Monoclinic Cs2KRbTeSe5 from first principles

Cs2KRbTeSe5 was modelled from CsRbTe3 (Cmc21; itself a constructed crystal) by replacing 50% of the Rb by K in an ordered pattern, then replacing 83.3% of the Te by Se in an ordered pattern.

How was it computed?
We optimised the atoms and lattice with plane-wave HSE06 in VASP, keeping the symmetry. For comparison we relaxed it with r2SCAN (VASP) and the machine-learned potential PET-OMAD-S.

Computing times, on virtual CPUs of a shared AMD EPYC server
Method | k-points | One run
HSE06 (VASP) | 3×3×2 | 6.5 min on 8 CPUs
r2SCAN (VASP) | 4×4×3 | 4.5 min on 2 CPUs
SCAN (VASP) | 4×4×3 | 10 min on 1 CPU
r2SCANh (VASP) | 2×2×2 | 6 min on 2 CPUs
PET-OMAD-S | n/a | under 1 s on 1 CPU
One run is the wall time to compute the 10-atom cell from scratch, at fixed geometry with those k-points, plus any analysis of its bands, orbitals and charges, which differs between methods. Semilocal runs correct the energies, forces and stresses of HSE06 (VASP) for a coarse k-mesh, and a single run's time leaves them out.

Spin-orbit coupling is left out of the properties listed below, though the crystal holds Te. The HSE06 k-mesh is coarse, which can put its gap about 0.05 eV off.

Where are the atoms?
Monoclinic, Cm (No. 8), with a = 11.085 Å, b = 8.145 Å, c = 8.289 Å, β = 90.6°
K 2a (0.6059, 0, 0.722)
Rb 2a (0.4012, 0, 0.211)
Se 2a (0.7100, 0, 0.185), 4b (0.1655, 0.272, 0.351), 4b (0.3320, 0.237, 0.844)
Te 2a (0.2888, 0, 0.654)
Cs 2a (0.9277, 0, 0.507), 2a (0.0714, 0, 0.008)

What does the calculation predict?
Property | Method and value
Band gap (eV) | HSE06 gives 1.76, r2SCAN gives 1.13
Formation energy (eV/atom) | HSE06 gives −0.916, r2SCAN gives −0.988, PET-OMAD-S gives −0.825
Volume per atom (Å³) | HSE06 gives 37.42, r2SCAN gives 36.72, PET-OMAD-S gives 33.99
Bulk modulus (GPa) | PET-OMAD-S gives 15
Harmonic-mean electron mass (m_e) | r2SCAN gives 0.551

In HSE06 the gap is nearly direct; the valence edge is mainly Se p and Te p.

What is known of its stability?
At 0 K, PET-OMAD-S finds no imaginary vibration in a supercell of 80 atoms. Its HSE06 energy of mixing from Cs2KRbTe6 and Cs2KRbSe6 in the Cm structure is −23 meV/atom.